Relaxed structures from a DFT study of the reaction SiH2Cl2(g) → SiHCl2* + H* (dissociative adsorption) at two neighbouring atoms of a step's edge (bare Si and bare Si) on otherwise H-covered 4H-SiC(000-1) with bilayer steps

They can include metastable forms and reference structures, such as a clean host or a free molecule. Learned potentials proposed many of the starting structures, and made any amorphous part.

A slab (C80Cl2H72Si81), relaxed in r2SCAN+rVV10 with the first 96 atoms held:
235
Lattice="12.2996 0 0 0 21.3035 0 0 0 25" pbc="T T F"
H 0 0 6
H 3.075 0 6
H 6.15 0 6
H 9.225 0 6
H 1.537 2.663 6
H 4.612 2.663 6
H 7.687 2.663 6
H 10.762 2.663 6
H 0 5.326 6
H 3.075 5.326 6
H 6.15 5.326 6
H 9.225 5.326 6
H 1.537 7.989 6
H 4.612 7.989 6
H 7.687 7.989 6
H 10.762 7.989 6
H 0 10.652 6
H 3.075 10.652 6
H 6.15 10.652 6
H 9.225 10.652 6
H 1.537 13.315 6
H 4.612 13.315 6
H 7.687 13.315 6
H 10.762 13.315 6
H 0 15.978 6
H 3.075 15.978 6
H 6.15 15.978 6
H 9.225 15.978 6
H 1.537 18.641 6
H 4.612 18.641 6
H 7.687 18.641 6
H 10.762 18.641 6
Si 0 0 7.49
Si 3.075 0 7.49
Si 6.15 0 7.49
Si 9.225 0 7.49
Si 1.537 2.663 7.49
Si 4.612 2.663 7.49
Si 7.687 2.663 7.49
Si 10.762 2.663 7.49
Si 0 5.326 7.49
Si 3.075 5.326 7.49
Si 6.15 5.326 7.49
Si 9.225 5.326 7.49
Si 1.537 7.989 7.49
Si 4.612 7.989 7.49
Si 7.687 7.989 7.49
Si 10.762 7.989 7.49
Si 0 10.652 7.49
Si 3.075 10.652 7.49
Si 6.15 10.652 7.49
Si 9.225 10.652 7.49
Si 1.537 13.315 7.49
Si 4.612 13.315 7.49
Si 7.687 13.315 7.49
Si 10.762 13.315 7.49
Si 0 15.978 7.49
Si 3.075 15.978 7.49
Si 6.15 15.978 7.49
Si 9.225 15.978 7.49
Si 1.537 18.641 7.49
Si 4.612 18.641 7.49
Si 7.687 18.641 7.49
Si 10.762 18.641 7.49
C 0 1.775 8.117
C 3.075 1.775 8.117
C 6.15 1.775 8.117
C 9.225 1.775 8.117
C 1.537 4.438 8.117
C 4.612 4.438 8.117
C 7.687 4.438 8.117
C 10.762 4.438 8.117
C 0 7.101 8.117
C 3.075 7.101 8.117
C 6.15 7.101 8.117
C 9.225 7.101 8.117
C 1.537 9.764 8.117
C 4.612 9.764 8.117
C 7.687 9.764 8.117
C 10.762 9.764 8.117
C 0 12.427 8.117
C 3.075 12.427 8.117
C 6.15 12.427 8.117
C 9.225 12.427 8.117
C 1.537 15.09 8.117
C 4.612 15.09 8.117
C 7.687 15.09 8.117
C 10.762 15.09 8.117
C 0 17.753 8.117
C 3.075 17.753 8.117
C 6.15 17.753 8.117
C 9.225 17.753 8.117
C 1.537 20.416 8.117
C 4.612 20.416 8.117
C 7.687 20.416 8.117
C 10.762 20.416 8.117
Si 0 1.779 10.003
Si 3.075 1.778 10.003
Si 6.15 1.78 10.003
Si 9.225 1.78 10.003
Si 1.537 4.441 9.999
Si 4.612 4.436 9.997
Si 7.689 4.44 9.998
Si 10.761 4.441 9.999
Si -0.001 7.104 10.001
Si 3.072 7.104 9.998
Si 6.152 7.097 9.998
Si 9.228 7.105 9.995
Si 1.535 9.763 9.998
Si 4.611 9.758 10.004
Si 7.69 9.758 10.005
Si 10.764 9.763 9.999
Si 0 12.424 9.998
Si 3.075 12.423 9.998
Si 6.15 12.422 9.998
Si 9.225 12.422 9.999
Si 1.538 15.09 10.008
Si 4.612 15.089 10.008
Si 7.687 15.089 10.008
Si 10.762 15.09 10.008
Si 0 17.747 10.014
Si 3.075 17.747 10.014
Si 6.15 17.747 10.014
Si 9.224 17.747 10.014
Si 1.537 20.422 9.986
Si 4.613 20.423 9.986
Si 7.687 20.423 9.986
Si 10.762 20.423 9.986
C 1.537 0.889 10.591
C 4.613 0.889 10.591
C 7.687 0.889 10.591
C 10.762 0.889 10.591
C 0 3.555 10.591
C 3.074 3.554 10.592
C 6.15 3.556 10.592
C 9.225 3.555 10.592
C 1.537 6.216 10.583
C 4.611 6.214 10.58
C 7.692 6.219 10.569
C 10.762 6.217 10.583
C 0 8.875 10.631
C 3.072 8.876 10.628
C 9.227 8.875 10.63
C 1.537 11.535 10.629
C 4.613 11.531 10.629
C 7.686 11.531 10.63
C 10.762 11.534 10.63
C 0 14.196 10.628
C 3.075 14.194 10.629
C 6.15 14.194 10.629
C 9.224 14.194 10.628
C 0 19.537 10.567
C 3.075 19.537 10.567
C 6.15 19.537 10.568
C 9.225 19.537 10.567
C 6.15 8.858 10.655
C 1.537 16.867 10.664
C 4.613 16.866 10.664
C 7.687 16.866 10.664
C 10.762 16.867 10.664
H 1.537 0.883 11.692
H 4.613 0.884 11.692
H 7.687 0.885 11.692
H 10.762 0.884 11.692
H -0.001 3.558 11.693
H 3.076 3.558 11.693
H 6.154 3.562 11.693
H 9.221 3.562 11.693
H 1.537 6.2 11.682
H 4.585 6.186 11.679
H 7.718 6.195 11.664
H 10.758 6.2 11.683
H 0 19.584 11.661
H 3.075 19.585 11.661
H 6.15 19.585 11.661
H 9.225 19.585 11.661
Si 3.059 8.877 12.505
Si 6.156 8.869 12.542
Si 9.234 8.872 12.509
Si 12.298 8.872 12.513
Si 1.535 11.523 12.52
Si 4.612 11.52 12.517
Si 7.687 11.52 12.519
Si 10.763 11.521 12.52
Si -0.001 14.177 12.516
Si 3.075 14.175 12.517
Si 6.149 14.174 12.518
Si 9.224 14.175 12.517
Si 1.537 16.845 12.565
Si 4.612 16.843 12.565
Si 7.687 16.844 12.565
Si 10.761 16.845 12.565
H 0.001 7.472 13.038
H 3.035 7.476 13.017
H 9.239 7.473 13.029
C 1.532 9.746 13.12
C 4.601 9.736 13.125
C 7.698 9.739 13.127
C 10.764 9.743 13.12
C -0.001 12.403 13.116
C 3.075 12.399 13.116
C 6.149 12.396 13.117
C 9.224 12.399 13.117
C 1.538 15.051 13.115
C 4.612 15.05 13.115
C 7.687 15.05 13.116
C 10.761 15.052 13.114
C 0 17.602 13.313
C 3.075 17.601 13.313
C 6.149 17.601 13.313
C 9.224 17.602 13.313
H 0 18.692 13.301
H 3.076 18.692 13.299
H 6.149 18.692 13.299
H 9.222 18.692 13.3
H 4.709 6.184 13.95
Si 5.994 6.918 13.949
Cl 7.395 5.384 14.027
H 1.538 9.743 14.219
H 10.761 9.74 14.22
H 4.584 9.758 14.224
H 7.71 9.75 14.226
H -0.001 12.41 14.217
H 3.077 12.405 14.217
H 6.148 12.401 14.217
H 9.223 12.406 14.217
H 1.537 15.04 14.216
H 4.612 15.038 14.216
H 7.687 15.038 14.216
H 10.762 15.04 14.215
H 0 17.302 14.369
H 3.075 17.303 14.37
H 6.149 17.303 14.37
H 9.225 17.303 14.37
Cl 6.083 7.818 15.826
